Relaxed surfaces of N5Sc6Sb3 (P-3m1)

Miller indices refer to the conventional cell with roughly a = 3.2 Å, c = 24.0 Å. A slab's termination, or an adsorbate's site, needn't be the most stable one. Unless it was free, the lattice is the bulk crystal's, which may come from another functional.

A (0001) slab (5 N, 3 Sb and 6 Sc atoms), relaxed in r2SCAN with the first 9 atoms held:
14
Lattice="3.2303 0 0 -1.6151 2.7975 0 0 0 35.5903" pbc="T T F"
Sc 0 0 12.375
N 0 1.865 13.593
Sc 1.615 0.933 14.918
N 0 0 16.193
Sc 0 1.865 17.468
N 1.615 0.933 18.793
Sc 0 0 20.011
N 0 1.865 21.414
Sc 1.615 0.933 22.537
Sb 0 0 7.381
Sc 0 1.865 9.844
N 1.615 0.933 10.971
Sb 0 0 24.93
Sb 0 0 27.999

A (01-13) slab (20 N, 12 Sb and 24 Sc atoms), relaxed in r2SCAN with the first 25 atoms held:
56
Lattice="3.2303 0 0 -1.6151 25.3256 0 0 0 27.5815" pbc="T T F"
N 1.615 5.235 11.621
N 1.615 22.254 11.573
Sc 0 23.814 12.014
Sc 0 6.604 12.128
Sb 1.615 9.176 12.213
N 0 0 12.471
Sb 0 16.15 12.729
Sc 1.615 18.722 12.814
Sc 1.615 1.512 12.928
N 0 20.091 13.321
N 0 3.071 13.369
Sc 1.615 21.723 13.736
Sc 1.615 4.529 13.845
Sb 0 13.126 13.791
N 0 23.181 14.212
N 0 6.162 14.26
Sc 1.615 24.741 14.653
Sc 1.615 7.531 14.768
Sb 0 10.103 14.853
N 1.615 0.927 15.11
Sb 1.615 17.077 15.368
Sc 0 19.649 15.453
Sc 0 2.439 15.568
N 1.615 3.998 16.008
N 1.615 21.018 15.961
Sb 0 14.712 7
Sc 1.615 17.184 7.44
N 0 18.436 8.053
Sc 1.615 20.004 8.619
N 0 21.413 9.027
Sc 1.615 22.949 9.51
Sb 1.615 15.208 9.778
N 0 24.436 9.925
Sc 0 17.801 10.149
Sc 0 0.62 10.399
N 1.615 19.205 10.666
N 1.615 2.159 10.824
Sc 0 20.802 11.144
Sc 0 3.622 11.261
Sb 1.615 12.157 11.365
Sc 0 22.625 16.321
Sc 0 5.446 16.443
N 1.615 24.091 16.754
N 1.615 7.052 16.921
Sc 1.615 0.299 17.181
Sc 0 8.439 17.54
N 0 1.806 17.649
Sb 1.615 10.945 17.996
Sc 1.615 3.285 18.072
N 0 4.808 18.54
Sc 1.615 6.204 18.987
N 0 7.737 19.529
Sc 1.615 8.78 20.517
Sb 1.615 11.812 20.795
Sb 0 7.825 23.03
Sb 0 10.58 23.15

A (01-12) slab (20 N, 12 Sb and 24 Sc atoms), relaxed in r2SCAN with the first 32 atoms held:
56
Lattice="3.2303 0 0 0 24.5409 0 0 0 29.9803" pbc="T T F"
Sc 0 20.823 11.775
N 0 2.957 12.127
N 1.615 22.222 12.405
Sc 1.615 4.355 12.758
Sb 0 16.028 12.898
Sc 0 23.725 13.011
N 0 5.934 13.346
Sc 1.615 18.576 13.259
N 1.615 0.638 13.628
Sb 0 12.908 13.628
N 0 19.883 13.911
Sc 1.615 7.24 13.998
Sc 0 2.092 14.246
Sb 0 9.788 14.359
Sc 1.615 21.461 14.499
N 1.615 3.595 14.851
N 0 22.86 15.129
Sc 0 4.993 15.482
Sb 1.615 16.666 15.622
Sc 1.615 24.363 15.735
Sc 0 19.214 15.983
N 1.615 6.572 16.07
N 0 1.276 16.352
Sb 1.615 13.546 16.352
N 1.615 20.52 16.634
Sc 0 7.878 16.722
Sc 1.615 2.73 16.969
Sb 1.615 10.426 17.083
Sc 0 22.099 17.223
N 0 4.232 17.575
N 1.615 23.498 17.853
Sc 1.615 5.631 18.205
Sb 0 15.254 6.988
Sc 1.615 17.638 7.725
N 0 18.817 8.476
Sc 1.615 20.305 9.199
Sb 1.615 15.377 9.799
N 0 21.659 9.764
Sc 1.615 23.135 10.423
Sc 0 17.946 10.48
N 0 0.016 10.99
N 1.615 19.282 11.16
Sc 1.615 1.469 11.608
Sc 0 0.44 18.371
N 0 7.177 18.828
N 1.615 1.894 18.983
Sc 0 3.308 19.556
Sc 1.615 8.494 19.586
N 1.615 4.778 20.198
Sb 0 10.94 20.324
Sc 0 6.118 20.798
N 1.615 7.587 21.49
Sc 0 8.516 22.586
Sb 0 11.494 23.19
Sb 1.615 7.278 24.978
Sb 1.615 9.998 25.405
